Relaxed structures from a DFT study of these cases:
- MoCl5 adsorbed on a full inhibitor layer of trimethoxy(propyl)silane (bound by Si(nPr)(OMe)3 + H* → SiC5H13O2* + CH4O; 2.3 per nm²) on hydroxylated monoclinic ZrO2(-111), with 4.5 bridging OH per nm²
- the reaction MoCl5 → MoCl4* + Cl* at a full inhibitor layer of trimethoxy(propyl)silane (bound by Si(nPr)(OMe)3 + H* → SiC5H13O2* + CH4O; 2.3 per nm²) on hydroxylated monoclinic ZrO2(-111), with 4.5 bridging OH per nm²
- the reaction O-H* + MoCl5 → O-MoCl4* + HCl at a full inhibitor layer of trimethoxy(propyl)silane (bound by Si(nPr)(OMe)3 + H* → SiC5H13O2* + CH4O; 2.3 per nm²) on hydroxylated monoclinic ZrO2(-111), with 4.5 bridging OH per nm²
- MoCl5 adsorbed on a full inhibitor layer of trimethoxy(propyl)silane (bound by Si(nPr)(OMe)3 + H* → SiC5H13O2* + CH4O; 2.3 per nm²), less one molecule per cell, on hydroxylated monoclinic ZrO2(-111), with 4.5 bridging OH per nm²
- the reaction O-H* + MoCl5 → O-MoCl4* + HCl at a full inhibitor layer of trimethoxy(propyl)silane (bound by Si(nPr)(OMe)3 + H* → SiC5H13O2* + CH4O; 2.3 per nm²), less one molecule per cell, on hydroxylated monoclinic ZrO2(-111), with 4.5 bridging OH per nm²
- the reaction MoCl5 → MoCl4* + Cl* at a full inhibitor layer of trimethoxy(propyl)silane (bound by Si(nPr)(OMe)3 + H* → SiC5H13O2* + CH4O; 2.3 per nm²), less one molecule per cell, on hydroxylated monoclinic ZrO2(-111), with 4.5 bridging OH per nm²
- the reaction O-[C5H13O2Si]* + MoCl5 → O-MoCl4* + [C5H13O2Si]Cl* at a full inhibitor layer of trimethoxy(propyl)silane (bound by Si(nPr)(OMe)3 + H* → SiC5H13O2* + CH4O; 2.3 per nm²), less one molecule per cell, on hydroxylated monoclinic ZrO2(-111), with 4.5 bridging OH per nm²

They can include metastable forms and reference structures, such as a clean host or a free molecule. Learned potentials proposed many of the starting structures, and made any amorphous part.

A slab (C15Cl5H48MoO84Si3Zr36, net moment 1 μB), relaxed in r2SCAN+rVV10 with the first 45 atoms held:
192
Lattice="11.9703 0 0 -4.9808 11.1149 0 0 0 30" pbc="T T F"
H 0.136 2.003 6.001
H 6.455 5.707 6.001
H 0.808 9.414 6
H 7.439 2.711 6.131
H 1.79 6.416 6.131
H -3.862 10.115 6.135
O -0.314 2.757 6.399
O 6.005 6.461 6.4
O 0.357 10.167 6.4
O 7.946 3.331 6.665
O 2.297 7.037 6.664
O -3.355 10.739 6.665
O 10.665 0.424 7.316
O 5.014 4.129 7.315
O -0.636 7.834 7.316
O 4.149 0.677 7.63
O 8.146 0.699 7.563
Zr 9.684 2.355 7.648
O -1.501 4.382 7.631
O 2.496 4.404 7.561
Zr 4.033 6.059 7.648
O -3.155 8.109 7.562
O 4.819 8.087 7.63
Zr -1.617 9.764 7.648
Zr 3.741 2.632 8.046
Zr -1.91 6.337 8.046
Zr 4.411 10.042 8.046
Zr 6.226 0.108 8.101
Zr 0.575 3.813 8.1
Zr 6.894 7.518 8.101
O 1.751 2.014 8.175
O 8.07 5.719 8.178
O 2.42 9.424 8.178
Zr 0.501 0.4 8.405
Zr 6.821 4.106 8.405
Zr 1.17 7.811 8.405
O 5.89 2.14 8.743
O 0.24 5.845 8.743
O 6.559 9.55 8.743
O -0.659 2.231 9.026
O 5.661 5.936 9.027
O 0.01 9.641 9.027
O 8.57 3.07 9.241
O 2.919 6.775 9.241
O -2.731 10.48 9.241
O 3.796 2.989 9.986
O -1.865 6.691 9.989
O 4.46 10.386 9.998
O 6.669 0.179 10.321
O 1.027 3.88 10.315
O 7.347 7.61 10.331
O 0.249 0.295 10.546
O 6.57 4.027 10.544
O 0.909 7.727 10.533
Zr 5.552 2.042 10.865
Zr -0.11 5.739 10.872
Zr 6.205 9.446 10.867
O 4.256 0.465 11.118
Zr -0.262 2.317 11.142
O -1.403 4.166 11.076
O 4.916 7.878 11.086
Zr 6.051 6.049 11.169
Zr 0.396 9.732 11.165
Zr 8.623 3.529 11.258
Zr 2.957 7.258 11.261
Zr -2.67 10.946 11.258
O 9.736 1.72 11.369
O 4.095 5.458 11.403
O -1.59 9.141 11.359
Zr 8.441 0.142 11.595
Zr 2.799 3.865 11.573
Zr -2.83 7.539 11.596
O 1.824 1.83 11.879
O 8.116 5.568 11.888
O 2.432 9.276 11.888
O 7.295 1.967 12.085
O 1.654 5.702 12.063
O -4.015 9.384 12.153
O 4.593 3.007 12.442
O -1.066 6.69 12.449
O 5.24 10.35 12.482
O -0.209 2.711 13.137
O 6.146 6.504 13.226
O 0.311 9.982 13.223
O 8.873 3.615 13.424
O 3.222 7.367 13.461
O -2.372 10.967 13.503
O 2.434 3.741 13.632
O -3.127 7.461 13.721
O 3.064 11.113 13.671
Zr 1.502 1.754 14.022
Zr 7.843 5.41 14.012
Zr 2.117 9.158 14.048
Zr -3.673 9.434 14.24
Zr 7.681 2.002 14.299
Zr 2.008 5.724 14.278
Zr 4.532 3.349 14.449
O 0.028 5.148 14.448
O 0.271 0.153 14.511
O 5.677 1.494 14.501
O 6.602 3.857 14.53
Zr -1.111 6.916 14.542
Zr 5.185 10.71 14.496
O 9.777 1.617 14.597
O 0.916 7.544 14.583
Zr -1.28 3.529 14.697
O 4.135 5.382 14.665
Zr 4.966 7.304 14.739
O 6.414 8.9 14.681
Zr -0.614 11.098 14.762
O 3.277 1.802 15.051
O -2.357 5.332 15.055
O 3.935 9.13 15.123
O -1.738 8.982 15.332
O 0.506 2.742 15.664
O 1.153 10.191 15.665
H 1.053 3.465 16.043
H 1.694 10.85 16.142
O 2.059 4.994 16.235
Cl 6.948 6.423 16.219
O 7.749 1.351 16.328
O -1.115 7.212 16.726
O -1.511 10.815 16.698
O 10.18 0.282 16.779
O 9.771 3.022 16.768
O 4.459 3.981 16.813
O 3.985 6.757 16.811
Si -1.445 8.986 17.074
Si 9.096 1.503 17.188
H 9.42 5.026 17.172
Si 3.355 5.2 17.155
H -0.473 5.308 17.165
H 7.036 10.527 17.178
H 0.001 1.193 17.345
H 2.329 1.325 17.261
H 6.074 2.822 17.346
C 11.435 0.261 17.523
H 4.382 8.665 17.484
C 3.155 0.726 17.646
C 9.26 4.071 17.647
C -0.465 6.302 17.613
H 0.914 8.737 17.583
H 0.578 6.581 17.746
H 4.018 1.375 17.797
C 5.451 3.598 17.791
H 8.189 3.94 17.777
C 3.845 7.785 17.825
H 2.79 8.027 17.951
O -2.818 8.914 17.972
H 6.067 4.46 18.054
C 0.065 9.068 18.189
H 0.794 11.107 18.349
H 1.283 3.733 18.537
H 11.235 0.12 18.581
H 2.861 0.273 18.587
H 9.768 4.023 18.607
H -0.982 6.275 18.575
H 4.967 3.204 18.687
O 6.645 8.696 18.665
H 4.265 7.432 18.766
H -0.117 8.271 18.914
C 8.961 1.438 19.042
C 2.907 5.108 18.951
C 0.472 10.288 19.004
H 2.728 2.95 19.133
H 2.292 5.982 19.2
H 8.981 0.371 19.301
C 2.098 3.836 19.264
H 5.91 8.785 19.286
H 9.91 1.829 19.436
Cl 8.325 6.22 19.418
H 6.868 1.586 19.549
H 7.678 3.138 19.527
H 2.507 9.657 19.455
H 3.78 5.173 19.61
H -0.379 10.658 19.581
Mo -3.706 8.567 19.669
C 7.802 2.091 19.809
C 1.587 9.929 19.982
Cl -3.729 10.852 20.298
H 1.29 9.074 20.595
C 1.521 3.841 20.674
H 1.821 10.749 20.66
H 0.834 4.68 20.81
H 0.98 2.917 20.881
Cl -1.786 8.355 20.989
C 8.033 2.035 21.315
H 2.312 3.938 21.42
Cl 6.827 8.162 21.509
H 8.905 2.633 21.589
H 8.216 1.014 21.654
H 7.177 2.429 21.864

A slab (C15Cl5H48MoO84Si3Zr36, net moment 1 μB), relaxed in r2SCAN+rVV10 with the first 45 atoms held:
192
Lattice="11.9703 0 0 -4.9808 11.1149 0 0 0 30" pbc="T T F"
H 0.136 2.003 6.001
H 6.455 5.707 6.001
H 0.808 9.414 6
H 7.439 2.711 6.131
H 1.79 6.416 6.131
H -3.862 10.115 6.135
O -0.314 2.757 6.399
O 6.005 6.461 6.4
O 0.357 10.167 6.4
O 7.946 3.331 6.665
O 2.297 7.037 6.664
O -3.355 10.739 6.665
O 10.665 0.424 7.316
O 5.014 4.129 7.315
O -0.636 7.834 7.316
O 4.149 0.677 7.63
O 8.146 0.699 7.563
Zr 9.684 2.355 7.648
O -1.501 4.382 7.631
O 2.496 4.404 7.561
Zr 4.033 6.059 7.648
O -3.155 8.109 7.562
O 4.819 8.087 7.63
Zr -1.617 9.764 7.648
Zr 3.741 2.632 8.046
Zr -1.91 6.337 8.046
Zr 4.411 10.042 8.046
Zr 6.226 0.108 8.101
Zr 0.575 3.813 8.1
Zr 6.894 7.518 8.101
O 1.751 2.014 8.175
O 8.07 5.719 8.178
O 2.42 9.424 8.178
Zr 0.501 0.4 8.405
Zr 6.821 4.106 8.405
Zr 1.17 7.811 8.405
O 5.89 2.14 8.743
O 0.24 5.845 8.743
O 6.559 9.55 8.743
O -0.659 2.231 9.026
O 5.661 5.936 9.027
O 0.01 9.641 9.027
O 8.57 3.07 9.241
O 2.919 6.775 9.241
O -2.731 10.48 9.241
O 3.79 2.987 9.989
O -1.862 6.692 9.992
O 4.46 10.406 9.99
O 6.669 0.182 10.316
O 1.023 3.881 10.318
O 7.349 7.587 10.317
O 0.246 0.311 10.539
O 6.571 4.021 10.542
O 0.919 7.727 10.539
Zr 5.546 2.034 10.863
Zr -0.106 5.741 10.861
Zr 6.218 9.445 10.866
O 4.249 0.467 11.112
O -1.395 4.169 11.106
Zr 6.057 6.032 11.15
O 4.919 7.88 11.075
Zr -0.266 2.319 11.156
Zr 0.403 9.736 11.151
Zr 8.62 3.536 11.269
Zr 2.971 7.256 11.261
Zr -2.687 10.941 11.271
O 9.732 1.733 11.386
O 4.085 5.446 11.39
O -1.572 9.143 11.38
Zr 8.447 0.149 11.587
Zr 2.794 3.857 11.577
Zr -2.856 7.562 11.591
O 1.792 1.844 11.901
O 8.13 5.554 11.906
O 2.461 9.282 11.892
O 7.29 1.977 12.084
O 1.647 5.688 12.079
O -4.011 9.387 12.092
O 4.576 2.995 12.449
O -1.053 6.697 12.449
O 5.251 10.387 12.458
O -0.28 2.648 13.196
O 6.117 6.454 13.165
O 0.392 10.061 13.19
O 3.246 7.347 13.447
O 8.906 3.594 13.487
O -2.4 10.997 13.498
O 8.133 0.043 13.693
O 2.425 3.726 13.661
O -3.151 7.465 13.694
Zr 2.156 9.158 14.047
Zr 1.484 1.737 14.052
Zr 7.82 5.455 14.051
Zr 7.639 2.034 14.317
Zr 2.044 5.728 14.27
Zr -3.659 9.428 14.347
O 5.671 1.494 14.481
Zr 4.511 3.312 14.451
O 6.576 3.881 14.547
O 0.046 5.176 14.509
Zr -1.088 6.969 14.47
O 0.952 7.554 14.545
O 6.348 8.88 14.53
Zr 5.198 10.657 14.485
O 0.246 0.15 14.553
Zr -1.271 3.61 14.729
O 4.134 5.359 14.697
Zr 5.032 7.27 14.712
Zr -0.602 11.045 14.714
O 9.724 1.656 15.024
O -1.547 9.063 15.033
O 3.27 1.753 15.113
O -2.364 5.435 15.105
O 3.942 9.098 15.13
O 0.515 2.749 15.706
O 6.834 6.461 15.711
O 1.198 10.188 15.684
H 1.073 3.46 16.076
H 7.381 7.177 16.093
H 1.749 10.907 16.055
O 7.688 1.42 16.315
O 2.117 5.081 16.288
O -3.55 8.83 16.358
O 10.191 0.09 16.745
O -1.032 7.506 16.72
Si 9.238 1.541 16.844
O 9.879 3.183 16.784
O 4.496 3.945 16.833
Si -1.98 8.966 16.831
O -1.368 10.618 16.753
O 4.213 6.74 16.851
Si 3.461 5.234 17.142
H 6.415 4.558 17.34
H 0.427 6.172 17.26
H 6.853 10.093 17.284
H 0.097 0.731 17.371
H 6.136 2.805 17.352
H -1.955 5.12 17.423
H 4.765 1.025 17.512
C 5.702 3.773 17.605
H 5.164 8.393 17.63
C 6.377 11.032 17.559
C -0.043 7.071 17.655
H 3.394 8.456 17.695
C 3.845 0.49 17.759
H 3.016 1.2 17.769
H 0.724 7.845 17.768
C 4.263 7.808 17.82
C 10.036 4.119 17.855
H 1.801 10.887 18.143
H -0.984 3.949 18.369
H 1.67 3.522 18.548
H 9.222 4.025 18.57
H -0.49 6.856 18.628
H 6.106 11.016 18.615
H 3.97 0.026 18.735
C 9.002 1.491 18.738
H 5.472 3.809 18.674
C -2.133 8.896 18.735
H 4.302 7.406 18.831
C 3.026 5.165 18.949
H -3.275 10.743 18.915
H 8.256 2.258 18.979
H -2.346 7.841 18.957
H 4.115 10.444 18.969
H 2.297 5.964 19.14
H 9.92 1.821 19.241
H -1.166 9.098 19.214
H 7.78 9.291 19.185
C 2.061 11.013 19.194
H 3.179 3.04 19.29
C 2.401 3.811 19.313
Cl 7.278 6.445 19.34
C 8.53 0.173 19.374
C -3.22 9.754 19.381
H 6.447 0.729 19.584
H 3.871 5.368 19.615
H 1.758 10.108 19.728
H 8.749 0.193 20.449
C 1.727 3.816 20.679
H 0.916 4.548 20.708
H 1.304 2.838 20.92
C -3.027 9.929 20.884
Cl -1.97 6.068 21.071
H -2.097 10.466 21.095
Mo 7.756 5.56 21.321
H -3.847 10.489 21.339
H -2.957 8.96 21.384
H 2.439 4.078 21.465
Cl 8.294 3.403 21.555
Cl 5.539 5.003 21.704
Cl 7.711 6.827 23.167

A slab (C10Cl5H36MoO82Si2Zr36, net moment 1 μB), relaxed in r2SCAN+rVV10 with the first 45 atoms held:
172
Lattice="11.9703 0 0 -4.9808 11.1149 0 0 0 30" pbc="T T F"
H 0.136 2.003 6.001
H 6.455 5.707 6.001
H 0.808 9.414 6
H 7.439 2.711 6.131
H 1.79 6.416 6.131
H -3.862 10.115 6.135
O -0.314 2.757 6.399
O 6.005 6.461 6.4
O 0.357 10.167 6.4
O 7.946 3.331 6.665
O 2.297 7.037 6.664
O -3.355 10.739 6.665
O 10.665 0.424 7.316
O 5.014 4.129 7.315
O -0.636 7.834 7.316
O 4.149 0.677 7.63
O 8.146 0.699 7.563
Zr 9.684 2.355 7.648
O -1.501 4.382 7.631
O 2.496 4.404 7.561
Zr 4.033 6.059 7.648
O -3.155 8.109 7.562
O 4.819 8.087 7.63
Zr -1.617 9.764 7.648
Zr 3.741 2.632 8.046
Zr -1.91 6.337 8.046
Zr 4.411 10.042 8.046
Zr 6.226 0.108 8.101
Zr 0.575 3.813 8.1
Zr 6.894 7.518 8.101
O 1.751 2.014 8.175
O 8.07 5.719 8.178
O 2.42 9.424 8.178
Zr 0.501 0.4 8.405
Zr 6.821 4.106 8.405
Zr 1.17 7.811 8.405
O 5.89 2.14 8.743
O 0.24 5.845 8.743
O 6.559 9.55 8.743
O -0.659 2.231 9.026
O 5.661 5.936 9.027
O 0.01 9.641 9.027
O 8.57 3.07 9.241
O 2.919 6.775 9.241
O -2.731 10.48 9.241
O 3.786 3.006 9.984
O -1.856 6.68 10.001
O 4.465 10.416 9.986
O 6.676 0.178 10.31
O 1.023 3.904 10.328
O 7.35 7.585 10.319
O 0.247 0.318 10.536
O 6.56 4.021 10.538
O 0.923 7.716 10.552
Zr 5.543 2.034 10.863
Zr -0.104 5.742 10.874
Zr 6.217 9.45 10.864
O 4.252 0.461 11.072
O -1.397 4.169 11.114
O 4.915 7.883 11.067
Zr -0.274 2.332 11.161
Zr 6.053 6.035 11.154
Zr 0.414 9.738 11.155
Zr -2.673 10.932 11.24
Zr 8.607 3.537 11.263
Zr 2.975 7.258 11.27
O 9.742 1.744 11.401
O 4.075 5.449 11.389
O -1.557 9.127 11.377
Zr 8.449 0.153 11.587
Zr 2.802 3.861 11.586
Zr -2.856 7.553 11.596
O 1.797 1.856 11.854
O 8.113 5.549 11.895
O 2.485 9.277 11.888
O 7.297 1.982 12.057
O -3.997 9.388 12.07
O 1.642 5.681 12.15
O 4.537 2.968 12.44
O 5.269 10.407 12.444
O -1.063 6.653 12.492
O -0.227 2.687 13.235
O 6.072 6.45 13.167
O 0.464 10.128 13.168
O -2.392 11.038 13.416
O 8.914 3.6 13.483
O 3.238 7.348 13.465
O 8.153 0.061 13.686
O 2.407 3.697 13.709
O -3.224 7.433 13.679
Zr 1.56 1.688 13.952
Zr 7.787 5.468 14.041
Zr 2.174 9.166 14.054
Zr 7.606 2.025 14.323
Zr 2.058 5.726 14.297
Zr -3.621 9.432 14.291
O 5.66 1.462 14.443
O 6.545 3.872 14.405
O 0.292 0.183 14.544
Zr 4.505 3.288 14.468
Zr -1.112 7.025 14.496
O 6.359 8.885 14.506
Zr 5.233 10.674 14.476
O 0.953 7.548 14.576
Zr -1.344 3.646 14.693
O 0.089 5.14 14.707
O 4.078 5.335 14.727
Zr 5.017 7.283 14.746
O -1.516 9.056 14.658
Zr -0.604 10.973 14.736
O 9.773 1.676 15.033
O 3.258 1.669 15.121
O -2.389 5.45 15.098
O 3.965 9.145 15.092
O 6.775 6.422 15.696
O 1.199 10.182 15.695
O 0.641 2.708 15.872
H 1.736 10.889 16.104
H 1.211 3.445 16.216
H 7.294 7.066 16.202
O 7.707 1.502 16.292
O -3.559 9.012 16.325
O 2.187 4.835 16.537
H 0.534 2.082 16.603
O 10.213 0.116 16.711
Si 9.26 1.568 16.843
O 10.053 3.165 16.789
O -1.307 7.646 16.788
O -1.328 10.419 16.883
Cl 4.959 3.529 17.063
H 0.221 6.346 17.221
Cl 3.86 7.06 17.198
Si -2.218 9.007 17.192
H 6.279 9.6 17.37
H 4.681 0.965 17.55
H -2.108 5.041 17.611
C -0.229 7.237 17.652
H 0.535 8.015 17.711
C 5.498 10.265 17.743
C -1.624 4.092 17.847
H -0.542 4.233 17.912
C -0.602 11.106 17.935
H 4.601 9.688 17.967
Mo 3.069 4.759 18.064
H 0.279 10.525 18.212
H -0.615 6.999 18.64
H 5.854 10.766 18.643
C 8.924 1.527 18.704
Cl 2.207 2.688 18.738
H 7.855 3.444 18.673
H 7.528 7.794 18.737
H 3.73 0.149 18.793
H 6.841 2.049 18.763
H 9.987 3.717 18.8
H -3.035 6.774 18.899
H 8.631 0.502 18.959
C -2.599 8.9 19.001
C 7.78 2.456 19.144
H 9.822 1.714 19.308
C 8.468 7.686 19.289
H -3.114 9.819 19.307
Cl 1.608 5.779 19.535
H -1.694 8.849 19.616
Cl 4.734 5.152 19.668
C 7.701 2.623 20.655
C 8.171 7.505 20.77
H 6.854 3.249 20.942
H 7.509 6.653 20.937
H 7.59 1.654 21.149
H 8.61 3.086 21.05
H 7.685 8.393 21.181
H -2.88 7.339 21.336

A slab (C10Cl5H36MoO82Si2Zr36, net moment 1 μB), relaxed in r2SCAN+rVV10 with the first 45 atoms held:
172
Lattice="11.9703 0 0 -4.9808 11.1149 0 0 0 30" pbc="T T F"
H 0.136 2.003 6.001
H 6.455 5.707 6.001
H 0.808 9.414 6
H 7.439 2.711 6.131
H 1.79 6.416 6.131
H -3.862 10.115 6.135
O -0.314 2.757 6.399
O 6.005 6.461 6.4
O 0.357 10.167 6.4
O 7.946 3.331 6.665
O 2.297 7.037 6.664
O -3.355 10.739 6.665
O 10.665 0.424 7.316
O 5.014 4.129 7.315
O -0.636 7.834 7.316
O 4.149 0.677 7.63
O 8.146 0.699 7.563
Zr 9.684 2.355 7.648
O -1.501 4.382 7.631
O 2.496 4.404 7.561
Zr 4.033 6.059 7.648
O -3.155 8.109 7.562
O 4.819 8.087 7.63
Zr -1.617 9.764 7.648
Zr 3.741 2.632 8.046
Zr -1.91 6.337 8.046
Zr 4.411 10.042 8.046
Zr 6.226 0.108 8.101
Zr 0.575 3.813 8.1
Zr 6.894 7.518 8.101
O 1.751 2.014 8.175
O 8.07 5.719 8.178
O 2.42 9.424 8.178
Zr 0.501 0.4 8.405
Zr 6.821 4.106 8.405
Zr 1.17 7.811 8.405
O 5.89 2.14 8.743
O 0.24 5.845 8.743
O 6.559 9.55 8.743
O -0.659 2.231 9.026
O 5.661 5.936 9.027
O 0.01 9.641 9.027
O 8.57 3.07 9.241
O 2.919 6.775 9.241
O -2.731 10.48 9.241
O 3.786 3.005 9.985
O -1.855 6.679 10.001
O 4.465 10.417 9.986
O 6.677 0.178 10.31
O 1.023 3.903 10.328
O 7.35 7.586 10.319
O 0.247 0.318 10.536
O 6.56 4.021 10.538
O 0.923 7.716 10.553
Zr 5.543 2.034 10.863
Zr -0.103 5.742 10.873
Zr 6.217 9.451 10.864
O 4.252 0.461 11.071
O -1.396 4.169 11.114
O 4.915 7.883 11.065
Zr -0.273 2.332 11.161
Zr 6.053 6.035 11.154
Zr 0.414 9.738 11.154
Zr -2.674 10.933 11.24
Zr 8.607 3.537 11.262
Zr 2.977 7.257 11.268
O 9.742 1.744 11.401
O 4.076 5.448 11.389
O -1.557 9.128 11.377
Zr 8.45 0.155 11.587
Zr 2.802 3.859 11.586
Zr -2.856 7.553 11.593
O 1.796 1.855 11.856
O 8.111 5.549 11.895
O 2.488 9.276 11.888
O 7.297 1.983 12.056
O -3.997 9.389 12.072
O 1.643 5.68 12.151
O 4.537 2.968 12.444
O 5.272 10.408 12.445
O -1.064 6.652 12.489
O -0.229 2.684 13.236
O 6.07 6.452 13.168
O 0.469 10.135 13.166
O -2.394 11.038 13.417
O 8.914 3.6 13.485
O 3.242 7.346 13.464
O 8.157 0.064 13.689
O 2.405 3.696 13.709
O -3.224 7.433 13.673
Zr 1.558 1.686 13.956
Zr 7.785 5.469 14.04
Zr 2.179 9.166 14.048
Zr 7.606 2.027 14.324
Zr 2.06 5.725 14.292
Zr -3.62 9.425 14.291
O 5.662 1.462 14.444
O 6.544 3.874 14.406
Zr 4.505 3.287 14.471
Zr -1.113 7.024 14.49
O 6.36 8.883 14.51
Zr 5.235 10.672 14.478
O 0.297 0.175 14.563
O 0.954 7.552 14.56
O -1.51 9.055 14.648
Zr -1.342 3.65 14.693
O 0.09 5.147 14.709
O 4.08 5.331 14.729
Zr 5.016 7.28 14.749
Zr -0.605 10.974 14.73
O 9.782 1.673 15.038
O 3.259 1.67 15.121
O -2.39 5.456 15.097
O 3.965 9.142 15.093
O 6.774 6.426 15.699
O 1.2 10.182 15.695
O 0.632 2.711 15.864
H 1.735 10.883 16.115
H 1.198 3.453 16.208
H 7.301 7.087 16.177
O 7.709 1.534 16.295
O -3.541 8.93 16.314
O 2.183 4.796 16.527
H 0.512 2.096 16.603
O 10.193 0.109 16.713
Si 9.264 1.58 16.837
O 10.048 3.178 16.78
O -1.239 7.649 16.806
O -1.35 10.408 16.871
Cl 4.971 3.52 17.084
Cl 3.809 7.033 17.196
H 0.709 8.308 17.187
Si -2.205 8.976 17.187
H 0.436 6.556 17.279
H 6.499 9.798 17.426
H 4.7 0.929 17.537
H -1.183 4.958 17.494
C 0.017 7.53 17.515
C 5.555 10.259 17.722
C -1.825 4.148 17.839
H 4.781 9.495 17.785
C -0.628 11.088 17.929
H 9.158 4.553 18.062
Mo 3.04 4.702 18.066
H 0.224 10.483 18.239
H -0.157 7.584 18.589
H 3.106 10.658 18.63
H 6.929 0.845 18.711
C 8.936 1.56 18.702
Cl 2.209 2.611 18.698
H -1.386 3.695 18.727
H 7.712 7.532 18.658
H 5.672 10.745 18.69
H 3.689 0.17 18.768
H 8.534 2.538 18.986
C -2.607 8.898 18.994
C 7.89 0.511 19.106
H -2.763 6.747 19.116
H -3.218 9.777 19.236
H 9.847 1.441 19.303
C -3.393 7.618 19.325
Cl 1.511 5.644 19.52
H -1.723 8.967 19.636
Cl 4.663 5.15 19.691
C 7.791 0.316 20.613
C 8.102 7.571 20.771
H 2.031 10.713 20.878
H 7.539 6.658 20.971
H 7.45 8.419 20.993
H 3.753 11.06 21.023
H 7.563 1.261 21.112
H -3.024 7.611 21.462

A slab (C10Cl5H36MoO82Si2Zr36, net moment 1 μB), relaxed in r2SCAN+rVV10 with the first 45 atoms held:
172
Lattice="11.9703 0 0 -4.9808 11.1149 0 0 0 30" pbc="T T F"
H 0.136 2.003 6.001
H 6.455 5.707 6.001
H 0.808 9.414 6
H 7.439 2.711 6.131
H 1.79 6.416 6.131
H -3.862 10.115 6.135
O -0.314 2.757 6.399
O 6.005 6.461 6.4
O 0.357 10.167 6.4
O 7.946 3.331 6.665
O 2.297 7.037 6.664
O -3.355 10.739 6.665
O 10.665 0.424 7.316
O 5.014 4.129 7.315
O -0.636 7.834 7.316
O 4.149 0.677 7.63
O 8.146 0.699 7.563
Zr 9.684 2.355 7.648
O -1.501 4.382 7.631
O 2.496 4.404 7.561
Zr 4.033 6.059 7.648
O -3.155 8.109 7.562
O 4.819 8.087 7.63
Zr -1.617 9.764 7.648
Zr 3.741 2.632 8.046
Zr -1.91 6.337 8.046
Zr 4.411 10.042 8.046
Zr 6.226 0.108 8.101
Zr 0.575 3.813 8.1
Zr 6.894 7.518 8.101
O 1.751 2.014 8.175
O 8.07 5.719 8.178
O 2.42 9.424 8.178
Zr 0.501 0.4 8.405
Zr 6.821 4.106 8.405
Zr 1.17 7.811 8.405
O 5.89 2.14 8.743
O 0.24 5.845 8.743
O 6.559 9.55 8.743
O -0.659 2.231 9.026
O 5.661 5.936 9.027
O 0.01 9.641 9.027
O 8.57 3.07 9.241
O 2.919 6.775 9.241
O -2.731 10.48 9.241
O 3.791 2.988 9.981
O -1.867 6.698 9.994
O 4.46 10.4 9.991
O 6.674 0.17 10.315
O 1.013 3.881 10.308
O 7.348 7.585 10.32
O 0.248 0.312 10.541
O 6.574 4.023 10.538
O 0.919 7.731 10.537
Zr 5.556 2.025 10.846
Zr -0.112 5.749 10.869
Zr 6.219 9.442 10.868
O 4.255 0.47 11.117
O -1.396 4.171 11.115
Zr 6.059 6.03 11.143
O 4.922 7.873 11.088
Zr -0.266 2.317 11.158
Zr 0.406 9.73 11.156
Zr 8.622 3.535 11.269
Zr 2.967 7.245 11.269
Zr -2.687 10.948 11.272
O 9.733 1.73 11.386
O 4.088 5.443 11.385
O -1.572 9.152 11.38
Zr 2.771 3.873 11.55
Zr 8.452 0.142 11.592
Zr -2.853 7.571 11.601
O 1.796 1.856 11.897
O 8.125 5.556 11.918
O 2.47 9.262 11.912
O 7.296 1.977 12.066
O 1.64 5.693 12.065
O -4.005 9.392 12.093
O 4.579 3.015 12.408
O -1.063 6.721 12.457
O 5.249 10.378 12.455
O -0.279 2.636 13.193
O 6.092 6.428 13.178
O 0.4 10.046 13.192
O 8.916 3.591 13.496
O 3.262 7.282 13.47
O -2.39 11.023 13.505
O 2.456 3.753 13.633
O 8.139 0.04 13.7
O -3.164 7.462 13.713
Zr 1.484 1.752 14.062
Zr 7.842 5.451 14.059
Zr 2.16 9.137 14.06
Zr 7.644 2.035 14.313
Zr 2.031 5.703 14.346
O 5.672 1.501 14.412
Zr 4.524 3.321 14.362
O 0.022 5.178 14.441
Zr -3.653 9.443 14.365
O 0.246 0.151 14.525
O 6.568 3.891 14.498
Zr -1.095 6.975 14.49
O 6.354 8.862 14.541
Zr 5.202 10.649 14.489
O 0.952 7.549 14.562
Zr -1.256 3.603 14.741
Zr 5.042 7.25 14.696
Zr -0.593 11.056 14.698
O 4.121 5.329 14.933
O 9.73 1.633 15.04
O -1.552 9.083 15.02
O 3.301 1.807 15.117
O -2.364 5.434 15.135
O 3.948 9.066 15.126
O 0.531 2.763 15.671
O 6.809 6.426 15.74
O 1.216 10.201 15.672
H 1.069 3.5 16.066
H 7.345 7.146 16.123
H 1.759 10.893 16.095
O 7.66 1.558 16.312
O 1.837 4.997 16.293
O -3.54 8.928 16.381
O 10.086 0.049 16.699
O -1.028 7.567 16.746
O -1.297 10.657 16.737
Si 9.226 1.558 16.833
O 9.968 3.149 16.785
H 2.671 4.966 16.772
Si -1.965 9.027 16.856
H 0.569 6.396 17.301
H 6.421 9.738 17.338
H 5.078 0.898 17.404
Cl 5.376 3.826 17.432
H -0.932 4.734 17.516
Cl 4.13 6.912 17.502
C 4.121 0.476 17.725
C -0.023 7.214 17.708
C 5.509 10.222 17.692
H 3.387 1.278 17.814
H 4.728 9.475 17.839
C -1.705 4.044 17.857
H 0.639 8.066 17.884
H 9.376 4.615 18.134
H -0.484 6.91 18.65
H 3.082 10.617 18.642
H 5.715 10.725 18.637
C 8.92 1.511 18.709
H -1.329 3.495 18.719
H -0.713 11.1 18.684
H 6.904 0.796 18.751
Mo 5.522 5.543 18.838
C -2.12 9.023 18.753
Cl 6.992 7.21 18.917
H 8.537 2.495 19
H -2.389 7.999 19.044
H -4.146 9.691 18.98
H -3.013 10.998 18.973
C 7.877 0.467 19.125
H -1.152 9.191 19.242
H 9.838 1.374 19.294
C -3.158 9.978 19.344
Cl 6.861 4.326 20.265
Cl 3.911 5.597 20.383
C 7.805 0.265 20.634
C -3.158 9.989 20.868
H 2.055 10.653 20.91
H 3.779 11.018 21.025
H 7.578 1.206 21.141
H -3.336 8.985 21.263
H -2.193 10.325 21.256
H -3.929 10.65 21.271
